Relaxed point defects in HgCdSeS (R3m)

Each is one defect in a periodic cell, named by the atoms that it adds and removes. Nearby atoms may have rearranged, and its site needn't be the most stable one. Unless it was free, the lattice is the bulk crystal's, which may come from another functional.

S in place of one Cd atom (Cd11Hg12S13Se12, charge +1, atomic moments summing to 0.7 μB), loosely relaxed in r2SCAN+rVV10:
48
Lattice="-8.4789 2.4477 -6.9273 -2.1197 -8.5668 -6.9273 -10.5986 1.2238 6.9273" pbc="T T T"
S -10.595 -6.105 -11.353
Cd -10.566 -3.662 -10.643
Se -4.3 -7.318 -7.952
Se -10.634 -3.69 -7.996
Se -14.811 -3.598 -7.985
Se -8.439 -7.219 -7.91
Se -6.436 -3.679 -7.939
Se -8.478 -0.125 -7.865
Hg -16.711 -4.983 -6.898
Hg -4.363 -4.903 -6.918
Hg -10.632 -1.328 -6.859
Hg -6.31 -1.287 -6.89
Hg -14.734 -1.23 -6.851
Hg -12.741 -4.824 -6.843
Hg -8.604 -4.79 -6.771
S -19.052 -1.244 -4.544
S -16.959 -4.819 -4.396
S -12.75 -4.816 -4.38
S -4.174 -4.833 -4.398
S -6.327 -1.134 -4.355
S -12.702 2.558 -4.416
S -8.448 -4.796 -4.329
S -10.582 -1.167 -4.335
S -14.84 -1.117 -4.342
Cd -14.817 -6.032 -3.682
Cd -6.343 -5.987 -3.73
Cd -12.719 -2.411 -3.695
Cd -8.434 -2.397 -3.67
Cd -10.628 1.292 -3.666
Cd -16.947 -2.384 -3.645
Cd -4.248 -2.403 -3.648
Cd -6.339 1.304 -3.646
Cd -14.647 1.262 -3.493
S -10.577 -6.674 -3.245
Se -10.59 -6.409 -0.999
Se -12.784 -2.526 -1.039
Se -8.408 -2.507 -0.979
Se -4.189 -2.462 -0.998
Se -10.712 1.309 -0.999
Se -14.751 1.15 -0.88
Hg -8.513 0.049 -0.661
Hg -10.625 -3.673 -0.217
Hg -0.264 -0.156 -0.024
Hg -4.301 -0.053 -0.032
Hg -12.64 -0.181 0.075
S -12.707 0.048 2.588
S -8.503 0.004 2.984
Cd -10.783 -1.363 3.373

Se in place of one Hg atom (Cd12Hg11S12Se13, charge +2), loosely relaxed in r2SCAN+rVV10:
48
Lattice="-8.4789 2.4477 -6.9273 -2.1197 -8.5668 -6.9273 -10.5986 1.2238 6.9273" pbc="T T T"
S -10.568 -6.102 -11.196
Cd -10.611 -3.652 -10.544
Se -4.109 -7.446 -7.917
Se -6.425 -3.71 -7.899
Se -14.902 -3.648 -7.911
Se -10.561 -3.581 -7.896
Se -8.508 0.162 -7.923
Hg -12.732 -4.834 -7.003
Hg -8.575 -4.952 -6.87
Hg -6.324 -1.277 -6.923
Hg -14.826 -1.211 -6.898
Hg -16.884 -4.987 -6.83
Hg -10.75 -1.208 -6.812
S -12.713 -4.866 -4.421
S -4.251 -4.919 -4.386
S -14.815 -1.21 -4.365
S -6.388 -1.218 -4.389
S -16.936 -4.89 -4.312
S -8.503 -4.909 -4.338
S -19.067 -1.212 -4.315
S -10.58 -1.19 -4.325
S -12.68 2.451 -4.326
Cd -10.64 -6.144 -3.756
Cd -14.787 -6.137 -3.747
Cd -4.27 -2.462 -3.721
Cd -12.708 -2.442 -3.653
Cd -14.827 1.231 -3.655
Cd -6.377 -6.114 -3.638
Cd -8.485 -2.462 -3.642
Cd -16.924 -2.424 -3.632
Cd -10.563 1.246 -3.575
Cd -6.343 1.208 -3.622
Se -4.247 -2.441 -1.056
Se -10.665 -6.174 -1.005
Se -12.728 -2.469 -1
Se -8.498 -2.518 -0.987
Se -14.861 1.218 -1.002
Se -6.279 1.211 -0.973
Se -10.563 1.248 -0.937
Se -12.678 -7.326 -0.152
Hg -8.446 -0.051 -0.073
Hg -12.708 0.002 -0.054
Hg -14.864 -3.608 0.006
Hg -10.64 -3.598 0.09
Hg -4.31 -0.119 0.113
S -12.741 -0.01 2.516
S -8.453 -0.013 2.507
Cd -10.596 -1.175 3.168

Se in place of one Cd atom (Cd11Hg12S12Se13, charge +2), loosely relaxed in r2SCAN+rVV10:
48
Lattice="-8.4789 2.4477 -6.9273 -2.1197 -8.5668 -6.9273 -10.5986 1.2238 6.9273" pbc="T T T"
S -10.576 -6.107 -11.347
Cd -10.549 -3.684 -10.558
Se -8.404 -0.055 -7.952
Se -4.246 -7.252 -7.945
Se -10.549 -3.662 -7.9
Se -6.415 -3.709 -7.934
Se -14.817 -3.568 -7.839
Hg -12.69 -4.918 -7.097
Hg -16.723 -5.077 -6.952
Hg -10.563 -1.221 -6.928
Hg -8.772 2.275 -6.921
Hg -8.521 -4.923 -6.816
Hg -4.406 -4.883 -6.781
Hg -6.444 -1.385 -6.779
Hg -14.678 -1.136 -6.793
S -12.714 -4.984 -4.385
S -16.967 -4.848 -4.437
S -19.039 -1.256 -4.449
S -10.556 -1.216 -4.372
S -12.682 2.476 -4.367
S -4.185 -4.888 -4.292
S -8.342 -4.826 -4.295
S -14.777 -1.181 -4.283
S -6.332 -1.182 -4.292
Cd -16.916 -2.422 -3.657
Cd -14.937 -6.174 -3.647
Se -10.665 -6.168 -3.626
Cd -6.28 -6.137 -3.566
Cd -12.651 -2.452 -3.641
Cd -8.457 -2.382 -3.566
Cd -4.227 -2.437 -3.618
Cd -10.579 1.227 -3.624
Cd -14.802 1.293 -3.631
Cd -6.35 1.269 -3.625
Se -10.651 -6.173 -1.337
Se -12.838 -2.541 -1.012
Se -4.161 -2.405 -0.976
Se -14.983 1.158 -1.004
Se -10.686 1.178 -0.969
Se -6.322 1.253 -0.968
Se -8.377 -2.49 -0.912
Hg -8.491 0.03 -0.195
Hg -12.862 -0.085 -0.078
Hg -10.638 -3.419 -0.046
Hg -4.209 0.021 0.006
S -12.733 -0.007 2.486
S -8.552 0.063 2.545
Cd -10.699 -1.285 3.274

Se in place of one Cd atom (Cd11Hg12S12Se13, charge +1, atomic moments summing to 0.7 μB), relaxed in r2SCAN+rVV10:
48
Lattice="-8.4789 2.4477 -6.9273 -2.1197 -8.5668 -6.9273 -10.5986 1.2238 6.9273" pbc="T T T"
S -10.604 -6.127 -11.314
Cd -10.563 -3.697 -10.566
Se -4.234 -7.323 -7.933
Se -10.501 -3.672 -7.913
Se -6.395 -3.697 -7.93
Se -14.795 -3.612 -7.9
Se -8.457 -0.014 -7.934
Hg -12.649 -4.891 -7.087
Hg -16.801 -4.98 -6.964
Hg -4.332 -4.91 -6.88
Hg -6.419 -1.307 -6.875
Hg -10.6 -1.231 -6.928
Hg -8.562 2.395 -6.923
Hg -14.771 -1.191 -6.85
Hg -8.474 -4.887 -6.704
S -12.796 -4.907 -4.437
S -4.172 -4.883 -4.357
S -16.989 -4.85 -4.433
S -19.052 -1.277 -4.448
S -10.548 -1.223 -4.378
S -6.318 -1.176 -4.353
S -12.69 2.492 -4.378
S -8.419 -4.859 -4.252
S -14.788 -1.188 -4.326
Cd -14.929 -6.124 -3.648
Cd -6.316 -6.071 -3.649
Cd -16.916 -2.422 -3.646
Cd -12.651 -2.431 -3.636
Cd -8.42 -2.432 -3.636
Cd -4.225 -2.44 -3.641
Cd -10.608 1.217 -3.635
Cd -14.78 1.278 -3.621
Cd -6.362 1.261 -3.631
Se -11.041 -6.401 -3.443
Se -10.592 -6.15 -1.031
Se -12.775 -2.491 -1.002
Se -8.409 -2.447 -0.96
Se -4.208 -2.434 -0.989
Se -14.9 1.189 -0.99
Se -10.656 1.197 -0.977
Se -6.305 1.308 -0.976
Hg -8.445 0.06 -0.186
Hg -10.601 -3.537 -0.063
Hg -12.797 -0.055 -0.005
Hg -4.24 -0.007 -0.001
S -12.71 0.006 2.538
S -8.534 -0.048 2.51
Cd -10.662 -1.31 3.282

Hg in place of one S atom (Cd12Hg13S11Se12, charge -2), relaxed in r2SCAN+rVV10:
48
Lattice="-8.4789 2.4477 -6.9273 -2.1197 -8.5668 -6.9273 -10.5986 1.2238 6.9273" pbc="T T T"
Hg -10.051 -5.785 -12.676
Cd -10.63 -3.606 -10.91
Hg -10.849 -6.28 -9.8
Se -10.579 -3.52 -8.073
Se -14.786 -3.664 -7.951
Se -6.365 -3.671 -7.971
Se -3.803 -7.534 -7.783
Se -8.421 0.482 -7.773
Hg -4.332 -5.085 -7.099
Hg -8.557 -4.943 -7.1
Hg -6.564 -1.203 -7.102
Hg -12.611 -4.88 -7.024
Hg -16.963 -4.842 -7
Hg -10.38 -1.076 -7.04
S -8.46 -4.884 -4.516
S -4.331 -4.863 -4.495
S -6.378 -1.319 -4.496
S -16.815 -4.911 -4.399
S -12.694 -4.906 -4.431
S -10.642 -1.254 -4.404
S -14.842 -1.227 -4.37
S -19.021 -1.08 -4.393
S -12.761 2.424 -4.396
Cd -6.317 1.162 -3.982
Cd -10.544 -6.087 -3.691
Cd -6.376 -6.13 -3.676
Cd -16.992 -2.462 -3.695
Cd -8.498 -2.456 -3.675
Cd -12.741 -2.499 -3.638
Cd -14.893 1.229 -3.637
Cd -14.76 -6.127 -3.482
Cd -4.355 -2.514 -3.549
Cd -11.119 0.918 -3.228
Se -10.604 -6.133 -1.076
Se -6.204 1.158 -1.137
Se -12.742 -2.486 -0.973
Se -8.46 -2.4 -1.023
Se -14.872 1.214 -0.973
Se -4.229 -2.451 -0.918
Se -10.846 1.084 -0.586
Hg -10.554 -3.722 -0.066
Hg -8.411 0.097 -0.103
Hg -3.997 0.092 -0.098
Hg -6.376 -3.669 -0.006
Hg -13.048 -0.202 0.278
S -8.473 0.029 2.495
S -12.793 -0.041 2.762
Cd -10.564 -1.139 3.452

Hg in place of one S atom (Cd12Hg13S11Se12, charge -4), relaxed in r2SCAN+rVV10:
48
Lattice="-8.4789 2.4477 -6.9273 -2.1197 -8.5668 -6.9273 -10.5986 1.2238 6.9273" pbc="T T T"
Hg -10.665 -6.126 -12.521
Cd -10.381 -3.705 -10.941
Hg -10.624 -6.133 -9.567
Se -10.573 -3.411 -7.969
Se -3.906 -7.495 -7.856
Se -14.812 -3.67 -7.923
Se -6.395 -3.685 -7.926
Se -8.441 0.395 -7.831
Hg -8.623 -4.983 -7.078
Hg -12.59 -4.948 -7.087
Hg -17.064 -4.841 -7.122
Hg -4.33 -5.066 -7.01
Hg -6.543 -1.198 -7.028
Hg -10.397 -1.052 -6.834
S -12.699 -4.974 -4.478
S -8.46 -4.889 -4.456
S -16.75 -4.849 -4.498
S -18.911 -1.025 -4.488
S -4.215 -4.943 -4.413
S -14.844 -1.228 -4.371
S -6.393 -1.183 -4.423
S -10.696 -1.383 -4.284
S -12.876 2.426 -4.253
Cd -10.596 1.193 -4.001
Cd -6.29 1.394 -3.949
Cd -6.345 -6.118 -3.659
Cd -16.981 -2.458 -3.659
Cd -8.469 -2.444 -3.659
Cd -10.547 -6.088 -3.587
Cd -12.807 -2.583 -3.6
Cd -4.397 -2.538 -3.599
Cd -15 1.219 -3.611
Cd -14.794 -6.138 -3.53
Se -10.836 -6.262 -0.987
Se -8.474 -2.419 -0.999
Se -10.819 1.107 -0.99
Se -6.102 1.099 -1.005
Se -14.868 1.167 -0.956
Se -12.786 -2.465 -0.949
Se -4.21 -2.435 -0.948
Hg -10.599 -3.803 -0.178
Hg -8.471 0.152 -0.176
Hg -6.338 -3.649 -0.019
Hg -3.967 0.058 0.133
Hg -12.778 -0.051 0.241
S -8.533 0.066 2.443
S -12.824 -0.058 2.756
Cd -10.587 -1.14 3.422

Hg in place of one S atom (Cd12Hg13S11Se12, charge -1, atomic moments summing to 0.5 μB), relaxed in r2SCAN+rVV10:
48
Lattice="-8.4789 2.4477 -6.9273 -2.1197 -8.5668 -6.9273 -10.5986 1.2238 6.9273" pbc="T T T"
Hg -10.047 -5.779 -12.659
Cd -10.589 -3.541 -10.822
Hg -10.848 -6.283 -9.736
Se -14.797 -3.667 -7.959
Se -6.361 -3.671 -7.957
Se -10.58 -3.533 -8.037
Se -3.809 -7.547 -7.777
Se -8.438 0.482 -7.765
Hg -8.54 -4.932 -7.067
Hg -10.42 -1.043 -7.056
Hg -16.976 -4.852 -7.026
Hg -12.648 -4.888 -7.023
Hg -14.879 -1.24 -6.918
S -8.455 -4.879 -4.499
S -4.301 -4.887 -4.508
S -6.386 -1.28 -4.509
S -16.813 -4.899 -4.414
S -12.693 -4.91 -4.434
S -10.638 -1.259 -4.433
S -14.84 -1.225 -4.369
S -19.007 -1.086 -4.411
S -12.765 2.432 -4.425
Cd -6.235 1.161 -3.881
Cd -10.546 -6.089 -3.685
Cd -6.368 -6.127 -3.682
Cd -16.982 -2.457 -3.678
Cd -8.493 -2.448 -3.68
Cd -12.739 -2.5 -3.647
Cd -4.362 -2.516 -3.587
Cd -14.893 1.232 -3.644
Cd -14.756 -6.123 -3.484
Cd -11.129 0.914 -3.271
Se -10.623 -6.141 -1.071
Se -6.215 1.164 -1.094
Se -12.742 -2.469 -0.984
Se -4.266 -2.47 -0.951
Se -8.463 -2.41 -1.031
Se -14.859 1.209 -0.982
Se -10.851 1.081 -0.627
Hg -14.915 -3.866 -0.205
Hg -17.159 0.034 -0.209
Hg -10.57 -3.722 -0.096
Hg -3.983 0.046 -0.114
Hg -8.437 0.066 -0.098
Hg -13.041 -0.196 0.294
S -8.476 0.029 2.493
S -12.79 -0.041 2.77
Cd -10.558 -1.142 3.452

Hg in place of one Se atom (Cd12Hg13S12Se11, charge -2), loosely relaxed in r2SCAN+rVV10:
48
Lattice="-8.4789 2.4477 -6.9273 -2.1197 -8.5668 -6.9273 -10.5986 1.2238 6.9273" pbc="T T T"
S -10.59 -6.113 -10.854
Cd -10.616 -3.58 -10.416
Se -15.295 -3.813 -7.953
Se -6.37 -3.68 -7.974
Se -10.737 -3.488 -7.766
Se -3.747 -7.516 -7.684
Se -8.381 0.504 -7.686
Hg -8.616 -4.974 -7.412
Hg -4.323 -5.041 -7.071
Hg -13.049 -4.716 -7.103
Hg -6.524 -1.229 -7.072
Hg -10.413 -0.956 -7.01
Hg -17.65 -5.36 -6.719
Hg -20.168 -4.313 -6.254
S -8.317 -4.8 -4.766
S -12.754 -4.856 -4.506
S -14.833 -1.218 -4.525
Cd -10.509 -6.062 -4.389
S -4.25 -4.91 -4.412
S -10.594 -1.202 -4.402
S -6.377 -1.225 -4.413
S -12.694 2.439 -4.402
S -16.836 -4.961 -4.127
S -19.07 -1.097 -4.147
Cd -6.415 -6.108 -3.662
Cd -8.495 -2.498 -3.659
Cd -4.284 -2.473 -3.653
Cd -16.937 -2.44 -3.72
Cd -12.727 -2.43 -3.663
Cd -14.828 1.211 -3.665
Cd -10.656 1.187 -3.535
Cd -6.29 1.162 -3.481
Cd -14.712 -6.118 -3.383
Hg -10.185 -5.917 -1.733
Se -8.83 -2.775 -1.027
Se -4.301 -2.482 -0.982
Se -12.875 -2.256 -1.017
Se -14.745 0.984 -1.019
Se -10.458 1.3 -0.877
Se -6.27 1.01 -0.832
Hg -6.511 -3.76 -0.2
Hg -8.483 -0.385 -0.166
Hg -3.91 0.025 -0.081
Hg -11.332 -4.059 0.178
Hg -12.533 0.1 0.179
S -8.466 -0.047 2.425
S -12.696 0.007 2.709
Cd -10.531 -1.133 3.541

Hg in place of one Se atom (Cd12Hg13S12Se11, charge -1, atomic moments summing to 0.6 μB), loosely relaxed in r2SCAN+rVV10:
48
Lattice="-8.4789 2.4477 -6.9273 -2.1197 -8.5668 -6.9273 -10.5986 1.2238 6.9273" pbc="T T T"
S -10.606 -6.091 -11.038
Cd -10.619 -3.604 -10.466
Se -15.103 -3.821 -7.864
Se -6.341 -3.65 -7.927
Se -10.614 -3.416 -7.811
Se -8.402 0.545 -7.751
Se -3.9 -7.47 -7.726
Hg -8.553 -4.992 -7.38
Hg -12.797 -4.699 -7.05
Hg -6.624 -1.212 -7.031
Hg -10.457 -0.882 -6.924
Hg -20.339 -4.313 -6.566
Hg -17.267 -5.388 -6.438
S -8.371 -4.817 -4.722
S -14.831 -1.158 -4.452
S -4.27 -4.897 -4.383
S -12.765 -4.833 -4.424
S -10.597 -1.17 -4.361
S -6.402 -1.21 -4.397
S -12.728 2.484 -4.386
Cd -10.574 -6.078 -4.349
S -19.115 -1.084 -4.234
S -16.943 -4.87 -3.996
Cd -8.511 -2.5 -3.662
Cd -4.296 -2.455 -3.663
Cd -16.973 -2.299 -3.661
Cd -14.884 1.309 -3.682
Cd -6.433 -6.082 -3.613
Cd -12.742 -2.389 -3.629
Cd -10.653 1.256 -3.571
Cd -6.418 1.166 -3.457
Cd -14.767 -6.115 -3.426
Hg -9.775 -6.493 -1.788
Se -8.722 -2.867 -1.016
Se -12.708 -2.432 -0.981
Se -4.279 -2.423 -0.987
Se -14.849 1.039 -1.015
Se -10.579 1.313 -0.908
Se -6.428 0.995 -0.821
Hg -8.707 -0.423 -0.228
Hg -14.864 -3.753 -0.075
Hg -6.383 -3.767 -0.116
Hg -4.061 0.093 -0.058
Hg -10.972 -4.226 0.041
Hg -12.658 -0.029 0.072
S -8.543 -0.057 2.359
S -12.752 0.047 2.632
Cd -10.611 -1.121 3.466

Cd in place of one S atom (Cd13Hg12S11Se12, charge +2), relaxed in r2SCAN+rVV10:
48
Lattice="-8.4789 2.4477 -6.9273 -2.1197 -8.5668 -6.9273 -10.5986 1.2238 6.9273" pbc="T T T"
Cd -10.582 -3.313 -10.465
Cd -10.624 -6.138 -9.69
Se -4.339 -7.272 -7.883
Se -14.848 -3.65 -7.918
Se -6.311 -3.645 -7.915
Se -8.47 -0.129 -7.888
Se -10.591 -3.739 -7.845
Hg -16.94 -4.939 -6.96
Hg -12.837 -4.887 -6.853
Hg -14.89 -1.25 -6.859
Hg -10.694 -1.202 -6.947
Hg -8.352 -4.821 -6.845
S -16.921 -4.859 -4.41
S -4.261 -4.877 -4.4
S -10.601 -1.276 -4.408
S -6.354 -1.255 -4.401
S -19.029 -1.213 -4.414
S -12.769 2.476 -4.409
S -12.695 -4.917 -4.335
S -8.448 -4.877 -4.336
S -14.833 -1.223 -4.348
Cd -12.735 -2.478 -3.664
Cd -4.231 -2.444 -3.654
Cd -14.872 1.221 -3.662
Cd -14.834 -6.089 -3.62
Cd -10.551 -6.095 -3.624
Cd -6.346 -6.116 -3.624
Cd -16.947 -2.441 -3.619
Cd -8.473 -2.437 -3.625
Cd -10.879 1.066 -3.611
Cd -6.033 1.052 -3.534
Se -10.566 -6.103 -0.957
Se -8.47 -2.47 -0.992
Se -4.304 -2.483 -1.013
Se -12.684 -2.379 -1.016
Se -14.763 1.222 -1.015
Se -10.603 1.222 -0.949
Se -6.413 1.264 -0.916
Hg -14.758 -3.586 -0.012
Hg -10.634 -3.64 -0.036
Hg -4.264 -0.091 -0.021
Hg -16.844 0.026 -0.013
Hg -8.53 -0.108 0.069
Hg -12.752 -0.018 0.126
S -12.695 0.014 2.634
S -8.484 0.027 2.589
Cd -10.57 -1.237 3.301
Hg -10.657 1.184 6.271

Cd in place of one S atom (Cd13Hg12S11Se12, charge +4), relaxed in r2SCAN+rVV10:
48
Lattice="-8.4789 2.4477 -6.9273 -2.1197 -8.5668 -6.9273 -10.5986 1.2238 6.9273" pbc="T T T"
Cd -10.517 -2.965 -10.316
Cd -10.641 -6.151 -8.422
Se -4.355 -7.248 -7.953
Se -14.968 -3.644 -8.037
Se -6.231 -3.594 -7.983
Se -8.463 -0.152 -7.956
Se -10.614 -3.63 -7.822
Hg -17.04 -4.979 -6.98
Hg -8.211 -4.74 -6.883
Hg -15.002 -1.317 -6.85
Hg -10.722 -0.91 -6.901
Hg -13.095 -4.785 -6.803
S -4.193 -4.884 -4.476
S -16.869 -4.83 -4.47
S -18.975 -1.177 -4.469
S -6.326 -1.191 -4.475
S -12.635 -4.942 -4.383
S -8.384 -4.843 -4.409
S -10.592 -1.291 -4.437
S -14.809 -1.209 -4.384
S -12.771 2.484 -4.441
Cd -12.74 -2.512 -3.755
Cd -14.9 1.234 -3.753
Cd -14.792 -6.06 -3.686
Cd -6.284 -6.088 -3.724
Cd -10.456 -6.036 -3.671
Cd -4.277 -2.47 -3.715
Cd -16.923 -2.428 -3.66
Cd -8.412 -2.402 -3.722
Cd -11.272 0.834 -3.376
Cd -5.701 0.936 -3.385
Se -8.524 -2.577 -1.109
Se -4.409 -2.544 -1.075
Se -12.652 -2.342 -1.107
Se -14.718 1.233 -1.105
Se -10.586 -6.11 -1.03
Se -10.686 1.165 -0.879
Se -6.325 1.188 -0.89
Hg -14.699 -3.576 -0.08
Hg -16.811 0.079 -0.079
Hg -10.722 -3.699 -0.049
Hg -4.016 -0.263 0.022
Hg -8.557 -0.387 0.129
Hg -13.025 -0.172 0.263
S -8.473 0.095 2.548
S -12.701 0.012 2.68
Cd -10.525 -1.208 3.239
Hg -10.682 1.172 6.108

Cd in place of one S atom (Cd13Hg12S11Se12, charge -2), relaxed in r2SCAN+rVV10:
48
Lattice="-8.4789 2.4477 -6.9273 -2.1197 -8.5668 -6.9273 -10.5986 1.2238 6.9273" pbc="T T T"
Hg -9.99 -5.74 -12.586
Cd -10.655 -3.534 -10.949
Cd -10.724 -6.182 -9.764
Se -10.6 -3.587 -8.097
Se -6.381 -3.681 -7.978
Se -14.795 -3.668 -7.95
Se -3.817 -7.548 -7.748
Se -8.439 0.481 -7.741
Hg -4.335 -5.086 -7.119
Hg -10.394 -1.111 -7.063
Hg -16.966 -4.863 -7.001
Hg -12.652 -4.919 -6.999
Hg -8.543 -4.935 -7.037
S -8.469 -4.893 -4.481
S -4.37 -4.836 -4.509
S -6.378 -1.36 -4.513
S -16.804 -4.928 -4.395
S -12.699 -4.906 -4.414
S -10.66 -1.275 -4.432
S -14.86 -1.239 -4.362
S -19.015 -1.053 -4.4
S -12.779 2.413 -4.419
Cd -6.301 1.111 -4.009
Cd -6.375 -6.159 -3.678
Cd -10.56 -6.101 -3.673
Cd -17.016 -2.478 -3.704
Cd -8.519 -2.445 -3.683
Cd -12.746 -2.485 -3.625
Cd -14.878 1.215 -3.626
Cd -14.755 -6.126 -3.451
Cd -4.356 -2.508 -3.533
Cd -10.871 1.05 -3.423
Se -6.273 1.173 -1.156
Se -10.622 -6.152 -1.054
Se -12.756 -2.471 -0.963
Se -8.465 -2.409 -1.026
Se -14.86 1.193 -0.964
Se -4.245 -2.458 -0.908
Se -10.847 1.083 -0.682
Hg -17.161 0.022 -0.199
Hg -10.572 -3.724 -0.083
Hg -8.467 0.079 -0.08
Hg -4.039 0.1 -0.119
Hg -6.394 -3.68 0.01
Hg -12.981 -0.168 0.305
S -8.469 0.019 2.51
S -12.791 -0.041 2.796
Cd -10.559 -1.131 3.482

Cd in place of one S atom (Cd13Hg12S11Se12, charge -4), relaxed in r2SCAN+rVV10:
48
Lattice="-8.4789 2.4477 -6.9273 -2.1197 -8.5668 -6.9273 -10.5986 1.2238 6.9273" pbc="T T T"
Hg -10.715 -6.122 -12.504
Cd -10.36 -3.732 -10.985
Cd -10.637 -6.12 -9.535
Se -10.579 -3.467 -7.993
Se -3.937 -7.489 -7.88
Se -14.818 -3.665 -7.927
Se -6.395 -3.682 -7.934
Se -8.433 0.392 -7.823
Hg -17.068 -4.843 -7.134
Hg -4.336 -5.07 -7.006
Hg -8.602 -4.972 -7.044
Hg -12.615 -4.927 -7.044
Hg -6.528 -1.198 -7.022
Hg -10.392 -1.09 -6.867
S -12.7 -4.971 -4.456
S -16.768 -4.851 -4.517
S -18.907 -1.019 -4.498
S -8.443 -4.88 -4.438
S -4.199 -4.942 -4.415
S -14.846 -1.231 -4.372
S -6.388 -1.155 -4.421
S -10.698 -1.389 -4.3
S -12.862 2.414 -4.252
Cd -10.576 1.18 -3.984
Cd -6.337 1.44 -3.955
Cd -6.322 -6.128 -3.665
Cd -16.988 -2.464 -3.67
Cd -8.462 -2.421 -3.662
Cd -10.536 -6.084 -3.581
Cd -12.807 -2.573 -3.593
Cd -4.399 -2.53 -3.615
Cd -14.986 1.214 -3.605
Cd -14.818 -6.138 -3.545
Se -10.845 -6.271 -0.986
Se -8.479 -2.423 -1
Se -4.208 -2.444 -0.962
Se -10.773 1.134 -0.995
Se -6.134 1.115 -0.999
Se -14.849 1.161 -0.952
Se -12.79 -2.464 -0.944
Hg -10.604 -3.813 -0.182
Hg -8.464 0.129 -0.139
Hg -6.335 -3.641 -0.018
Hg -3.994 0.055 0.122
Hg -12.74 -0.044 0.228
S -8.525 0.063 2.463
S -12.819 -0.06 2.747
Cd -10.589 -1.145 3.435

Cd in place of one S atom (Cd13Hg12S11Se12, charge +3, atomic moments summing to 0.5 μB), relaxed in r2SCAN+rVV10:
48
Lattice="-8.4789 2.4477 -6.9273 -2.1197 -8.5668 -6.9273 -10.5986 1.2238 6.9273" pbc="T T T"
Cd -10.556 -3.143 -10.378
Cd -10.654 -6.156 -9.266
Se -14.886 -3.646 -7.951
Se -4.352 -7.252 -7.913
Se -6.288 -3.63 -7.93
Se -8.464 -0.149 -7.917
Se -10.608 -3.754 -7.834
Hg -16.979 -4.938 -6.964
Hg -10.71 -1.107 -6.957
Hg -12.934 -4.861 -6.823
Hg -8.301 -4.79 -6.832
Hg -14.926 -1.271 -6.848
S -4.237 -4.882 -4.427
S -16.903 -4.846 -4.427
S -10.59 -1.289 -4.439
S -19.006 -1.203 -4.43
S -14.823 -1.216 -4.355
S -6.345 -1.232 -4.428
S -12.769 2.485 -4.441
S -12.669 -4.921 -4.343
S -8.424 -4.866 -4.345
Cd -12.733 -2.482 -3.697
Cd -4.236 -2.447 -3.701
Cd -14.873 1.227 -3.698
Cd -14.815 -6.073 -3.648
Cd -10.517 -6.075 -3.63
Cd -6.323 -6.109 -3.649
Cd -16.935 -2.435 -3.625
Cd -8.451 -2.426 -3.648
Cd -11.02 0.98 -3.531
Cd -5.874 0.989 -3.446
Se -4.351 -2.51 -1.057
Se -12.659 -2.375 -1.051
Se -14.75 1.242 -1.052
Se -10.591 -6.116 -0.975
Se -8.485 -2.501 -1.024
Se -10.614 1.215 -0.934
Se -6.431 1.257 -0.903
Hg -10.652 -3.671 -0.039
Hg -14.732 -3.572 -0.036
Hg -4.184 -0.152 -0.032
Hg -16.823 0.045 -0.037
Hg -8.554 -0.202 0.101
Hg -12.865 -0.08 0.158
S -12.683 0.02 2.632
S -8.474 0.053 2.583
Cd -10.545 -1.229 3.275
Hg -10.688 1.168 6.2

Cd in place of one S atom (Cd13Hg12S11Se12, charge -1, atomic moments summing to 0.5 μB), relaxed in r2SCAN+rVV10:
48
Lattice="-8.4789 2.4477 -6.9273 -2.1197 -8.5668 -6.9273 -10.5986 1.2238 6.9273" pbc="T T T"
Hg -10.05 -5.622 -12.498
Cd -10.573 -3.406 -10.811
Cd -10.718 -6.242 -9.59
Se -10.597 -3.653 -8.07
Se -14.824 -3.672 -7.968
Se -6.358 -3.668 -7.96
Se -3.83 -7.562 -7.773
Se -8.474 0.492 -7.725
Hg -17.005 -4.88 -7.061
Hg -10.454 -1.079 -7.119
Hg -12.732 -4.933 -6.981
Hg -8.481 -4.918 -6.992
Hg -14.911 -1.253 -6.903
S -8.45 -4.88 -4.451
S -4.322 -4.872 -4.525
S -10.655 -1.294 -4.497
S -6.394 -1.279 -4.534
S -16.826 -4.907 -4.429
S -12.698 -4.912 -4.414
S -14.853 -1.239 -4.368
S -18.97 -1.026 -4.432
S -12.747 2.406 -4.443
Cd -6.218 1.132 -3.838
Cd -6.35 -6.165 -3.696
Cd -10.547 -6.094 -3.663
Cd -17.003 -2.468 -3.683
Cd -8.508 -2.419 -3.7
Cd -12.739 -2.485 -3.644
Cd -4.382 -2.509 -3.613
Cd -14.86 1.218 -3.645
Cd -14.772 -6.121 -3.476
Cd -10.836 1.027 -3.486
Se -6.268 1.162 -1.062
Se -10.688 -6.198 -1.046
Se -4.3 -2.494 -0.974
Se -12.751 -2.449 -0.984
Se -8.483 -2.432 -1.046
Se -14.849 1.177 -0.984
Se -10.852 1.075 -0.729
Hg -14.899 -3.874 -0.229
Hg -17.173 0.055 -0.245
Hg -10.601 -3.757 -0.136
Hg -8.51 0.02 -0.063
Hg -3.999 0.017 -0.126
Hg -12.976 -0.16 0.316
S -8.457 0.028 2.513
S -12.79 -0.044 2.797
Cd -10.544 -1.111 3.49
